Relaxed point defects in Sr2SiO4 (Pnma)

Each is one defect in a periodic cell, named by the atoms that it adds and removes. Nearby atoms may have rearranged, and its site needn't be the most stable one. Unless it was free, the lattice is the bulk crystal's, which may come from another functional.

O in place of one Sr atom (O65Si16Sr31, charge +1, atomic moments summing to 0.9 μB), loosely relaxed in r2SCAN:
112
Lattice="0 -7.243 -10.5053 0 7.243 -10.5053 11.7967 -7.243 0" pbc="T T T"
O 11.662 -7.405 -20.131
O 11.587 -6.18 -19.356
Sr 5.956 -3.576 -18.4
Sr 2.629 -1.835 -18.424
Sr 9.189 -5.447 -18.283
O 0.408 -1.69 -17.354
O 9.937 -7.565 -17.197
O 1.028 1.72 -17.055
O 7.022 -5.436 -17.04
O 4.035 -3.159 -16.773
O 6.255 -1.755 -16.791
O 3.935 -0.519 -16.64
Si 4.752 -1.834 -16.097
Sr 3.331 -5.431 -15.896
Sr 8.446 -1.805 -15.78
Sr 0.063 -0.027 -15.529
Si 7.061 -5.431 -15.404
O 7.817 -6.755 -14.767
O 5.528 -5.444 -14.783
O 7.821 -4.107 -14.78
O 4.832 -1.875 -14.468
O 10.651 -9.135 -14.413
O 1.89 -4.068 -14.314
O 11.45 -5.38 -14.065
O 1.916 3.213 -14.099
O 1.948 0.561 -13.978
Si 1.189 -5.371 -13.561
Si 1.178 1.91 -13.417
Sr 5.903 -7.26 -13.156
Sr 2.56 -1.877 -13.177
Sr 5.923 -0.029 -13.164
Sr 9.229 -5.456 -13.056
Sr 5.892 -3.662 -13.116
Si 10.599 -9.12 -12.776
Si 10.561 -1.819 -12.844
O 9.656 -0.561 -12.32
O 9.887 -7.759 -12.177
O 0.269 5.556 -12.212
O 9.79 -10.407 -12.15
O 9.917 -3.141 -12.101
O 0.327 -1.926 -12.132
O 1.247 -5.248 -11.96
O 7.026 -5.466 -11.802
O 7.022 1.769 -11.778
O 1.099 1.959 -11.791
O 6.278 -9.087 -11.533
O 4.023 -7.73 -11.516
O 3.977 -3.136 -11.488
O 6.273 -1.824 -11.502
O 3.994 -0.487 -11.515
Si 4.755 -9.066 -10.883
Si 4.737 -1.81 -10.874
Sr 11.657 -11.094 -10.593
Sr 3.297 -5.481 -10.617
Sr 0.027 -0.021 -10.569
Sr 3.357 1.816 -10.577
Sr 0.096 3.781 -10.453
Sr 8.453 -9.034 -10.424
Sr 8.416 -1.776 -10.424
Si 7.056 -5.429 -10.171
Si 7.077 1.793 -10.148
O 5.525 -5.37 -9.558
O 7.845 -4.106 -9.566
O 7.883 -11.39 -9.531
O 7.771 -6.758 -9.503
O 7.792 0.461 -9.472
O 5.552 1.849 -9.507
O 4.815 -9.071 -9.254
O 10.767 -9.109 -9.203
O 4.777 -1.8 -9.243
O 10.75 -1.288 -9.105
O 11.418 -5.384 -8.977
O 1.586 -4.217 -8.867
O 1.899 0.489 -8.897
O 1.91 3.145 -8.851
O 2.493 -6.676 -8.546
Si 1.127 1.807 -8.282
Si 1.367 -5.636 -8.122
Sr 2.518 -1.848 -8.006
Sr 5.709 -7.173 -7.904
Sr 9.219 -5.483 -7.888
Sr 5.928 -3.593 -7.917
Sr 5.812 0.026 -7.878
Si 10.679 -9.088 -7.574
Si 10.69 -1.559 -7.404
O 9.873 -2.934 -7.193
O 9.929 -10.436 -6.974
O 9.898 -7.77 -6.965
O 0.383 -1.828 -6.874
O 1.014 1.793 -6.655
O 7 -5.422 -6.569
O 3.967 -3.176 -6.293
O 6.232 -1.796 -6.277
O 3.913 -0.531 -6.274
Si 4.696 -1.84 -5.645
Sr 3.348 -5.446 -5.273
Sr 0.004 -3.64 -5.275
Sr 11.763 -3.644 -5.323
Sr 0.004 -0.025 -5.262
Sr 8.402 -1.77 -5.182
Si 7.071 -5.432 -4.939
O 7.843 -6.751 -4.322
O 5.555 -5.441 -4.273
O 7.834 -4.102 -4.323
O 10.633 -9.121 -3.958
O 4.768 -1.84 -4.012
O 11.434 -5.419 -3.653
O 1.934 0.533 -3.672
Sr 2.569 -1.708 -2.685
Sr 9.227 -5.418 -2.611
Sr 5.894 -3.647 -2.634
O 3.966 -3.126 -1.007

O in place of one Si atom (O65Si15Sr32, charge -2), loosely relaxed in r2SCAN:
112
Lattice="0 -7.243 -10.5053 0 7.243 -10.5053 11.7967 -7.243 0" pbc="T T T"
O 7.642 -4.096 -19.998
Sr 9.34 -5.394 -18.631
Sr 2.578 -1.873 -18.499
Sr 5.879 -3.629 -18.335
O 9.937 -7.685 -17.449
O 0.361 -1.861 -17.375
O 7.065 -5.401 -17.035
O 4.001 -3.162 -16.678
O 6.257 -1.811 -16.719
O 3.98 -0.494 -16.725
Si 4.729 -1.816 -16.082
Sr 0.052 0.043 -15.856
Sr 3.311 -5.454 -15.835
Sr 11.75 -10.854 -15.687
Sr 8.443 -1.832 -15.696
Si 7.09 -5.415 -15.408
O 7.889 -6.722 -14.792
O 5.549 -5.493 -14.789
O 7.771 -4.079 -14.723
O 4.799 -1.812 -14.45
O 10.748 -8.92 -14.428
O 11.467 -5.409 -14.189
O 1.94 -4.083 -14.168
O 1.946 0.525 -14.162
O 1.959 3.169 -14.133
Si 1.219 -5.396 -13.464
Si 1.187 1.845 -13.522
Sr 2.564 -1.787 -13.178
Sr 6.045 -7.297 -13.149
Sr 9.266 -5.385 -13.067
Sr 5.759 -3.718 -13.077
Sr 6.025 -0.068 -13.117
Si 10.65 -8.942 -12.792
Si 10.565 -1.876 -12.788
O 9.833 -10.228 -12.219
O 9.703 -0.617 -12.212
O 0.312 5.485 -12.243
O 9.911 -7.618 -12.143
O 9.936 -3.222 -12.076
O 0.37 -1.761 -12.137
O 1.296 -5.385 -11.854
O 1.124 1.847 -11.891
O 7.014 -5.442 -11.753
O 6.852 1.791 -11.719
O 4.228 -7.725 -11.594
O 6.385 -9.137 -11.546
O 6.233 -1.903 -11.478
O 4.012 -0.48 -11.492
O 3.89 -3.124 -11.42
Si 4.867 -9.056 -10.87
Si 4.708 -1.826 -10.831
Sr 3.345 1.791 -10.583
Sr 11.752 -14.439 -10.504
Sr 11.789 -7.194 -10.519
Sr 0.051 -3.662 -10.499
Sr 0.174 3.772 -10.48
Sr 8.506 -9.12 -10.407
Sr 3.239 -5.777 -10.369
Sr 8.453 -1.828 -10.424
O 10.346 -12.58 -10.244
Si 7.063 -5.453 -10.123
Si 6.926 1.794 -10.091
O 2.028 -7.606 -9.586
O 7.843 -6.766 -9.498
O 5.546 -5.459 -9.455
O 7.811 -4.124 -9.489
O 7.656 0.445 -9.496
O 5.418 1.791 -9.402
O 4.981 -9.033 -9.243
O 4.779 -1.797 -9.195
O 10.762 -8.999 -9.136
O 10.63 -1.873 -9.14
O 11.444 -5.363 -8.914
O 1.88 0.456 -8.843
O 1.988 3.069 -8.822
O 1.893 -4.155 -8.676
Si 1.147 1.795 -8.217
O 0.869 -5.012 -8.069
Sr 5.928 -3.617 -7.869
Sr 2.552 -1.767 -7.884
Sr 5.97 -7.257 -7.83
Sr 9.261 -5.399 -7.825
Sr 5.917 0.007 -7.807
Si 10.659 -9.005 -7.511
Si 10.635 -1.823 -7.519
O 9.918 -10.362 -6.937
O 9.843 -7.711 -6.894
O 9.844 -3.106 -6.836
O 0.363 -1.711 -6.808
O 1.176 -5.276 -6.653
O 1.021 1.789 -6.587
O 7.069 -5.413 -6.488
O 4.016 -3.149 -6.233
O 6.288 -1.818 -6.206
O 3.987 -0.512 -6.213
Si 4.753 -1.829 -5.581
Sr 3.409 -5.418 -5.312
Sr 0.014 -3.564 -5.256
Sr 8.497 -1.795 -5.154
Sr 11.65 -7.2 -5.123
Si 7.153 -5.438 -4.847
O 7.904 -6.769 -4.25
O 5.599 -5.487 -4.24
O 7.851 -4.089 -4.217
O 4.795 -1.833 -3.956
O 10.588 -9.143 -3.919
O 1.906 0.509 -3.648
O 11.442 -5.386 -3.484
Sr 5.904 -3.665 -2.634
Sr 2.594 -1.711 -2.567
Sr 9.337 -5.4 -2.075
O 4.038 -3.122 -0.943

O in place of one Si atom (O65Si15Sr32, charge -4), loosely relaxed in r2SCAN:
112
Lattice="0 -7.243 -10.5053 0 7.243 -10.5053 11.7967 -7.243 0" pbc="T T T"
Sr 0.065 -0.016 -20.934
O 7.662 -4.105 -19.986
Sr 9.371 -5.448 -18.566
Sr 2.531 -1.79 -18.454
Sr 5.908 -3.629 -18.31
O 9.86 -7.783 -17.476
O 0.334 -1.9 -17.308
O 7.048 -5.448 -17.024
O 1.042 1.8 -16.792
O 4.01 -3.196 -16.696
O 6.259 -1.832 -16.675
O 3.979 -0.54 -16.695
Si 4.716 -1.859 -16.053
Sr 3.308 -5.437 -15.831
Sr 0.041 0.024 -15.773
Sr 0.063 3.559 -15.754
Sr 11.684 -10.838 -15.592
Sr 8.466 -1.847 -15.643
Si 7.09 -5.451 -15.4
O 7.821 -6.784 -14.763
O 5.555 -5.441 -14.765
O 7.852 -4.144 -14.751
O 10.457 -8.95 -14.443
O 4.762 -1.873 -14.425
O 1.914 -4.157 -14.15
O 11.474 -5.469 -14.006
O 1.976 0.419 -14.011
O 1.98 3.09 -13.974
Si 1.187 -5.48 -13.478
Si 1.213 1.743 -13.404
Sr 5.879 -0.022 -13.152
Sr 5.935 -7.261 -13.13
Sr 5.976 -3.645 -13.092
Sr 9.27 -5.482 -13.037
Sr 2.562 -1.94 -12.921
Si 10.479 -8.981 -12.814
Si 10.586 -1.907 -12.753
O 0.237 -1.844 -12.349
O 9.684 -10.271 -12.196
O 0.323 5.369 -12.151
O 9.846 -7.664 -12.059
O 9.87 -3.247 -12.105
O 9.771 -0.636 -12.146
O 1.254 -5.481 -11.875
O 1.161 1.712 -11.765
O 7.013 -5.484 -11.72
O 6.837 1.783 -11.699
O 6.337 -9.101 -11.558
O 4.122 -7.752 -11.564
O 4.224 -3.2 -11.504
O 6.383 -1.788 -11.534
O 4.094 -0.509 -11.435
O 4.03 4.095 -11.446
Si 4.826 -9.064 -10.87
Si 4.864 -1.846 -10.838
Sr 11.764 -10.913 -10.601
Sr 3.344 1.802 -10.533
Sr 0.007 3.552 -10.514
Sr 8.456 -9.079 -10.383
Sr 3.267 -5.558 -10.42
Sr 8.483 -1.79 -10.361
Sr 0.26 -0.259 -10.431
O 10.348 -12.725 -10.187
O 1.931 -2.235 -10.17
Si 7.048 -5.47 -10.089
Si 6.922 1.796 -10.07
O 7.807 -4.141 -9.473
O 7.651 0.455 -9.467
O 7.792 -6.792 -9.446
O 5.535 -5.468 -9.426
O 2.071 -3.534 -9.413
O 5.421 1.807 -9.368
O 2.094 -7.247 -9.311
O 4.95 -9.062 -9.243
O 4.983 -1.835 -9.208
O 10.623 -9.06 -9.111
O 10.703 -1.956 -9.122
O 11.451 -5.548 -8.906
O 1.856 3.159 -8.837
O 2.027 0.562 -8.724
Si 1.138 1.83 -8.186
Sr 2.559 -1.743 -7.902
Sr 5.867 -7.258 -7.801
Sr 9.264 -5.479 -7.826
Sr 5.878 -3.663 -7.828
Sr 5.887 -0.008 -7.803
Si 10.607 -9.069 -7.489
Si 10.635 -1.893 -7.498
O 9.873 -10.408 -6.879
O 9.816 -7.763 -6.843
O 9.849 -3.197 -6.848
O 0.33 -1.761 -6.84
O 0.985 1.855 -6.555
O 7.076 -5.467 -6.494
O 3.959 -3.148 -6.209
O 6.233 -1.846 -6.216
O 3.996 -0.479 -6.162
Si 4.71 -1.836 -5.569
Sr 3.216 -5.48 -5.354
Sr 11.683 -7.251 -5.174
Sr 8.425 -1.834 -5.231
Si 7.115 -5.461 -4.851
O 5.558 -5.457 -4.271
O 7.837 -6.796 -4.219
O 7.831 -4.115 -4.242
O 10.637 -9.128 -3.878
O 4.778 -1.842 -3.942
O 1.891 0.439 -3.672
O 11.412 -5.461 -3.505
Sr 5.929 -3.658 -2.643
Sr 2.562 -1.822 -2.591
Sr 9.316 -5.479 -2.046

O in place of one Si atom (O65Si15Sr32, charge -1, atomic moments summing to 0.8 μB), loosely relaxed in r2SCAN:
112
Lattice="0 -7.243 -10.5053 0 7.243 -10.5053 11.7967 -7.243 0" pbc="T T T"
O 7.643 -4.083 -20.011
Sr 9.298 -5.415 -18.617
Sr 2.585 -1.928 -18.418
Sr 5.898 -3.631 -18.335
O 9.949 -7.688 -17.459
O 0.378 -1.859 -17.365
O 7.033 -5.425 -17.029
O 3.995 -3.146 -16.692
O 6.266 -1.806 -16.728
O 3.981 -0.498 -16.724
Si 4.742 -1.811 -16.081
Sr 3.318 -5.445 -15.834
Sr 0.044 0.024 -15.841
Sr 11.723 -10.863 -15.676
Sr 8.459 -1.823 -15.685
Si 7.073 -5.427 -15.403
O 7.834 -6.745 -14.762
O 5.536 -5.454 -14.769
O 7.794 -4.096 -14.744
O 4.804 -1.812 -14.452
O 10.722 -8.929 -14.423
O 11.458 -5.429 -14.197
O 1.935 -4.098 -14.168
O 1.94 0.501 -14.176
O 1.942 3.14 -14.157
Si 1.217 -5.416 -13.472
Si 1.179 1.817 -13.532
Sr 2.564 -1.805 -13.196
Sr 5.942 -7.257 -13.129
Sr 9.258 -5.421 -13.079
Sr 5.854 -3.658 -13.107
Sr 5.981 -0.039 -13.113
Si 10.647 -8.958 -12.787
Si 10.611 -1.877 -12.781
O 9.837 -10.243 -12.196
O 0.375 -1.783 -12.151
O 9.783 -0.606 -12.185
O 0.351 5.436 -12.182
O 9.925 -7.631 -12.128
O 9.923 -3.221 -12.118
O 1.299 -5.404 -11.856
O 1.117 1.812 -11.902
O 7.005 -5.437 -11.755
O 6.86 1.803 -11.729
O 6.304 -9.064 -11.507
O 4.05 -7.727 -11.511
O 6.249 -1.868 -11.473
O 3.99 -0.495 -11.485
O 3.997 4.117 -11.476
O 3.932 -3.138 -11.447
Si 4.779 -9.055 -10.856
Si 4.72 -1.825 -10.836
Sr 3.33 1.801 -10.589
Sr 11.788 -14.432 -10.53
Sr 3.351 -5.501 -10.486
Sr 0.01 -3.681 -10.519
Sr 0.024 0.004 -10.51
Sr 0.056 3.654 -10.512
Sr 8.494 -9.089 -10.42
Sr 8.471 -1.797 -10.422
O 10.358 -12.653 -10.224
Si 7.081 -5.437 -10.125
Si 6.921 1.808 -10.101
O 7.834 -6.763 -9.497
O 5.563 -5.425 -9.46
O 7.84 -4.113 -9.5
O 7.641 0.456 -9.499
O 5.411 1.81 -9.42
O 4.845 -9.052 -9.225
O 2.088 -7.157 -9.195
O 10.706 -1.85 -9.153
O 4.765 -1.824 -9.201
O 10.756 -9.029 -9.142
O 11.434 -5.424 -8.902
O 1.934 3.096 -8.851
O 1.911 0.471 -8.833
O 1.91 -4.177 -8.697
Si 1.144 1.796 -8.219
O 1.082 -5.217 -8.141
Sr 5.922 -7.245 -7.85
Sr 2.562 -1.768 -7.868
Sr 9.253 -5.425 -7.814
Sr 5.952 -3.615 -7.849
Sr 5.883 0.014 -7.828
Si 10.66 -9.032 -7.516
Si 10.657 -1.82 -7.528
O 9.934 -10.394 -6.937
O 9.852 -7.738 -6.89
O 9.858 -3.106 -6.868
O 0.37 -1.741 -6.825
O 1.199 -5.279 -6.704
O 1.036 1.811 -6.589
O 7.057 -5.434 -6.482
O 4.018 -3.144 -6.227
O 6.281 -1.801 -6.22
O 3.976 -0.506 -6.208
Si 4.754 -1.82 -5.583
Sr 3.421 -5.426 -5.314
Sr 0.002 -3.579 -5.258
Sr 11.686 -7.21 -5.156
Sr 8.485 -1.79 -5.169
Si 7.146 -5.437 -4.841
O 7.886 -6.768 -4.225
O 5.597 -5.454 -4.221
O 7.865 -4.093 -4.225
O 4.802 -1.821 -3.957
O 10.656 -9.126 -3.911
O 1.919 0.494 -3.649
O 11.445 -5.411 -3.498
Sr 2.575 -1.782 -2.664
Sr 5.944 -3.623 -2.623
Sr 9.337 -5.415 -2.104

O in place of one Si atom (O65Si15Sr32, charge -3, atomic moments summing to 0.8 μB), loosely relaxed in r2SCAN:
112
Lattice="0 -7.243 -10.5053 0 7.243 -10.5053 11.7967 -7.243 0" pbc="T T T"
O 7.66 -4.094 -19.995
Sr 9.353 -5.464 -18.583
Sr 2.551 -1.886 -18.387
Sr 5.941 -3.633 -18.292
O 9.892 -7.782 -17.481
O 0.359 -1.921 -17.307
O 7.054 -5.472 -17.015
O 1.072 1.735 -16.938
O 3.996 -3.181 -16.705
O 6.266 -1.83 -16.661
O 3.978 -0.543 -16.701
Si 4.723 -1.853 -16.049
Sr 3.3 -5.442 -15.822
Sr 0.047 -0.014 -15.785
Sr 0.078 3.522 -15.828
Sr 11.668 -10.854 -15.573
Sr 8.486 -1.851 -15.632
Si 7.083 -5.466 -15.39
O 5.543 -5.419 -14.764
O 7.866 -4.16 -14.759
O 7.781 -6.803 -14.727
O 10.467 -8.937 -14.454
O 4.756 -1.867 -14.424
O 11.475 -5.481 -14.072
O 1.917 -4.164 -14.13
O 1.975 0.408 -14.051
O 1.97 3.069 -14.035
Si 1.195 -5.494 -13.469
Si 1.205 1.729 -13.443
Sr 5.849 -7.23 -13.105
Sr 6.022 -3.611 -13.113
Sr 5.861 -0.004 -13.147
Sr 9.275 -5.5 -13.048
Sr 2.562 -1.935 -12.927
Si 10.48 -8.979 -12.824
Si 10.629 -1.928 -12.756
O 0.235 -1.861 -12.356
O 9.668 -10.269 -12.221
O 9.826 -0.642 -12.163
O 9.858 -7.665 -12.055
O 9.886 -3.254 -12.114
O 0.355 5.355 -12.112
O 1.281 -5.503 -11.86
O 1.149 1.702 -11.806
O 6.995 -5.473 -11.724
O 6.82 1.793 -11.698
O 6.255 -9.046 -11.509
O 3.973 -7.749 -11.461
O 4.24 -3.204 -11.502
O 6.391 -1.772 -11.526
O 3.986 4.092 -11.452
O 4.089 -0.515 -11.43
Si 4.743 -9.065 -10.832
Si 4.876 -1.84 -10.835
Sr 11.735 -10.912 -10.613
Sr 0.069 -7.232 -10.458
Sr 3.327 -5.342 -10.485
Sr 11.776 -3.734 -10.516
Sr 3.342 1.797 -10.538
Sr 8.442 -9.061 -10.406
Sr 8.502 -1.767 -10.365
Sr 0.271 -0.282 -10.425
O 10.365 -12.763 -10.2
O 1.886 -2.248 -10.178
Si 7.055 -5.456 -10.093
Si 6.919 1.802 -10.069
O 7.789 -6.785 -9.452
O 7.832 -4.136 -9.48
O 7.638 0.457 -9.462
O 5.541 -5.446 -9.424
O 2.043 -3.533 -9.413
O 5.418 1.823 -9.364
O 4.84 -9.085 -9.201
O 4.981 -1.854 -9.207
O 10.601 -9.075 -9.12
O 10.759 -1.927 -9.131
O 2.131 -6.988 -9.027
O 11.456 -5.572 -8.9
O 1.847 3.159 -8.835
O 2.042 0.567 -8.718
Si 1.14 1.822 -8.179
Sr 2.56 -1.741 -7.934
Sr 5.874 -7.264 -7.813
Sr 9.267 -5.497 -7.818
Sr 5.927 -3.652 -7.806
Sr 5.864 -0.004 -7.807
Si 10.602 -9.079 -7.498
Si 10.659 -1.895 -7.506
O 9.881 -10.426 -6.884
O 9.859 -3.194 -6.871
O 0.333 -1.769 -6.865
O 9.817 -7.778 -6.84
O 7.084 -5.478 -6.483
O 0.987 1.859 -6.549
O 3.954 -3.147 -6.207
O 6.226 -1.835 -6.208
O 3.974 -0.488 -6.159
Si 4.703 -1.835 -5.563
Sr 3.261 -5.487 -5.362
Sr 11.696 -7.26 -5.18
Sr 8.426 -1.818 -5.23
Si 7.127 -5.459 -4.841
O 5.565 -5.437 -4.266
O 7.844 -6.79 -4.189
O 7.851 -4.117 -4.231
O 10.71 -9.172 -3.883
O 4.775 -1.836 -3.934
O 1.896 0.426 -3.665
O 11.417 -5.475 -3.481
Sr 5.943 -3.628 -2.626
Sr 2.548 -1.86 -2.646
Sr 9.295 -5.492 -2.074

O in place of one Si atom (O65Si15Sr32, charge +1, atomic moments summing to 0.8 μB), loosely relaxed in r2SCAN:
112
Lattice="0 -7.243 -10.5053 0 7.243 -10.5053 11.7967 -7.243 0" pbc="T T T"
O 7.73 -4.084 -19.982
Sr 5.856 -3.624 -18.365
Sr 2.58 -1.908 -18.37
Sr 9.175 -5.426 -18.329
O 9.96 -7.679 -17.439
O 0.391 -1.839 -17.358
O 6.995 -5.433 -17.026
O 3.972 -3.125 -16.706
O 6.271 -1.821 -16.742
O 3.996 -0.485 -16.74
Si 4.75 -1.802 -16.091
Sr 3.328 -5.434 -15.804
Sr 0.022 -0.026 -15.767
Sr 8.468 -1.815 -15.695
Si 7.058 -5.432 -15.393
O 7.816 -6.757 -14.769
O 7.82 -4.107 -14.773
O 5.533 -5.429 -14.743
O 4.812 -1.795 -14.464
O 10.706 -8.984 -14.416
O 11.457 -5.433 -14.199
O 1.939 0.489 -14.177
O 1.941 3.124 -14.178
O 1.923 -4.108 -14.114
Si 1.191 -5.433 -13.463
Si 1.181 1.808 -13.534
Sr 2.577 -1.805 -13.207
Sr 5.914 -7.244 -13.126
Sr 9.251 -5.433 -13.079
Sr 5.921 -3.614 -13.125
Sr 5.949 -0.011 -13.097
Si 10.63 -8.993 -12.785
Si 10.63 -1.874 -12.787
O 9.842 -10.296 -12.177
O 9.851 -0.567 -12.177
O 0.366 5.418 -12.15
O 9.914 -7.665 -12.131
O 9.908 -3.198 -12.13
O 0.364 -1.812 -12.142
O 1.12 1.807 -11.905
O 1.201 -5.432 -11.827
O 6.992 -5.432 -11.762
O 6.957 1.818 -11.739
O 6.252 -9.024 -11.462
O 3.947 -7.722 -11.467
O 3.954 -3.143 -11.464
O 6.256 -1.835 -11.459
O 3.977 -0.499 -11.484
O 3.976 4.119 -11.483
Si 4.719 -9.044 -10.84
Si 4.723 -1.819 -10.838
Sr 11.752 -10.872 -10.596
Sr 3.417 -5.431 -10.62
Sr 3.341 1.809 -10.58
Sr 0.03 0.008 -10.508
Sr 0.025 3.604 -10.511
Sr 8.477 -9.052 -10.419
Sr 8.483 -1.807 -10.421
O 10.291 -12.691 -10.073
Si 7.073 -5.431 -10.132
Si 7.005 1.822 -10.113
O 7.832 -6.753 -9.503
O 5.549 -5.431 -9.472
O 7.833 -4.107 -9.507
O 7.752 0.489 -9.484
O 5.482 1.808 -9.466
O 10.769 -9.069 -9.159
O 4.746 -9.03 -9.206
O 4.751 -1.833 -9.205
O 10.771 -1.803 -9.159
O 11.446 -5.435 -8.883
O 1.883 -6.606 -8.785
O 1.875 -4.266 -8.789
O 1.935 0.492 -8.839
O 1.934 3.126 -8.841
O 1.186 -5.435 -8.257
Si 1.163 1.809 -8.214
Sr 5.944 -7.247 -7.855
Sr 5.945 -3.621 -7.853
Sr 2.582 -1.717 -7.868
Sr 5.869 0 -7.863
Sr 9.252 -5.432 -7.816
Si 10.676 -9.065 -7.53
Si 10.674 -1.801 -7.531
O 9.963 -10.43 -6.931
O 9.872 -7.771 -6.906
O 9.872 -3.094 -6.902
O 0.392 -1.783 -6.852
O 1.236 -5.432 -6.805
O 1.073 1.81 -6.583
O 7.043 -5.435 -6.485
O 3.995 -3.136 -6.232
O 6.274 -1.804 -6.237
O 3.979 -0.495 -6.211
Si 4.752 -1.818 -5.59
Sr 3.458 -5.434 -5.289
Sr 0.024 -3.595 -5.258
Sr 11.741 -7.226 -5.202
Sr 11.744 -3.638 -5.202
Sr 8.47 -1.805 -5.187
Si 7.13 -5.433 -4.85
O 7.879 -6.759 -4.222
O 5.596 -5.43 -4.204
O 7.881 -4.106 -4.227
O 4.812 -1.821 -3.962
O 10.703 -9.124 -3.913
O 1.922 0.482 -3.606
O 11.439 -5.432 -3.538
Sr 2.578 -1.822 -2.707
Sr 5.951 -3.603 -2.596
Sr 9.269 -5.434 -2.376
Sr 11.783 -7.255 -0.088

Sr in place of one O atom (O63Si16Sr33, charge +2), loosely relaxed in r2SCAN:
112
Lattice="0 -7.243 -10.5053 0 7.243 -10.5053 11.7967 -7.243 0" pbc="T T T"
Sr 2.743 -2.117 -18.782
Sr 9.308 -5.418 -18.384
Sr 6.077 -3.579 -18.355
O 0.52 -2.056 -17.583
O 10.156 -7.761 -17.294
O 7.156 -5.387 -17.017
O 3.99 -3.14 -16.847
O 3.857 -0.504 -16.751
O 6.222 -1.739 -16.719
Sr 1.458 -0.167 -16.627
Si 4.681 -1.818 -16.141
Sr 3.356 -5.446 -15.849
Sr 8.474 -1.788 -15.697
Si 7.143 -5.392 -15.391
Sr 10.354 -7.05 -14.969
O 7.974 -6.692 -14.769
O 5.599 -5.485 -14.823
O 7.815 -4.06 -14.685
O 4.675 -1.83 -14.515
O 10.577 -9.341 -14.417
O 1.645 0.515 -14.311
O 1.918 3.151 -14.165
O 1.98 -4.115 -14.127
O 11.31 -5.165 -13.989
Si 1.212 -5.436 -13.487
Si 1.089 1.869 -13.533
Sr 5.964 -7.282 -13.193
Sr 5.722 -3.662 -13.171
Sr 2.524 -1.809 -13.168
Sr 5.965 -0.071 -13.156
Si 10.585 -9.182 -12.788
Sr 9.087 -5.124 -12.781
Si 10.682 -1.719 -12.737
O 9.888 -7.728 -12.396
O 0.321 -1.866 -12.194
O 9.899 -3.01 -12.071
O 9.947 -0.398 -12.094
O 0.414 5.476 -12.106
O 9.826 -10.408 -12.032
O 1.158 -5.438 -11.857
O 1.166 1.784 -11.912
O 6.861 -5.433 -11.78
O 7.007 1.746 -11.764
O 6.327 -9.055 -11.576
O 4.014 -0.481 -11.566
O 4.049 -7.714 -11.479
O 3.935 -3.114 -11.468
O 6.261 -1.873 -11.545
Si 4.83 -9.035 -10.884
Si 4.743 -1.798 -10.885
Sr 11.793 -7.256 -10.605
Sr 3.353 -5.42 -10.555
Sr 3.391 1.76 -10.616
Sr 0.04 -3.607 -10.504
Sr 0.026 3.625 -10.533
Sr 8.453 -9.058 -10.41
Sr 0.065 -7.209 -10.439
Sr 8.455 -1.753 -10.435
Si 7.001 -5.433 -10.151
Si 7.076 1.805 -10.135
O 7.82 -4.119 -9.588
O 7.866 -11.36 -9.544
O 7.775 -6.756 -9.549
O 5.507 -5.409 -9.454
O 7.815 0.488 -9.468
O 5.559 1.863 -9.471
O 4.974 -9.039 -9.255
O 4.818 -1.732 -9.257
O 10.694 -9.01 -9.177
O 10.689 -1.781 -9.171
O 11.429 -5.468 -8.955
O 1.893 0.401 -8.969
O 1.945 3.012 -8.978
O 11.486 -12.602 -8.884
O 1.977 -4.049 -8.936
O 1.923 -6.742 -8.609
Si 1.159 1.719 -8.317
Si 1.192 -5.273 -8.136
Sr 5.9 -3.558 -7.959
Sr 2.562 -1.783 -7.972
Sr 9.243 -5.464 -7.877
Sr 5.894 0.069 -7.853
Sr 5.88 -7.194 -7.846
Si 10.632 -9.022 -7.547
Si 10.742 -1.866 -7.55
O 9.865 -10.348 -6.918
O 9.874 -7.707 -6.903
O 9.925 -3.165 -6.943
O 0.359 -1.791 -6.895
O 1.14 1.746 -6.687
O 7.011 -5.368 -6.51
O 4.013 -3.095 -6.297
O 6.277 -1.781 -6.284
O 3.996 -0.463 -6.232
Si 4.756 -1.785 -5.629
Sr 11.756 -10.789 -5.263
Sr 8.41 -2.147 -5.334
Sr 0.012 0.015 -5.259
Sr 0.085 3.564 -5.293
Sr 3.476 -5.147 -5.214
Si 7.087 -5.462 -4.884
O 7.846 -6.785 -4.285
O 5.565 -5.465 -4.222
O 7.83 -4.159 -4.211
O 4.822 -1.869 -4.002
O 10.705 -9.003 -3.864
O 11.482 -5.422 -3.625
O 1.962 0.487 -3.628
Sr 2.598 -1.767 -2.67
Sr 5.95 -3.666 -2.565
Sr 9.281 -5.44 -2.539
O 4.015 -3.11 -0.942
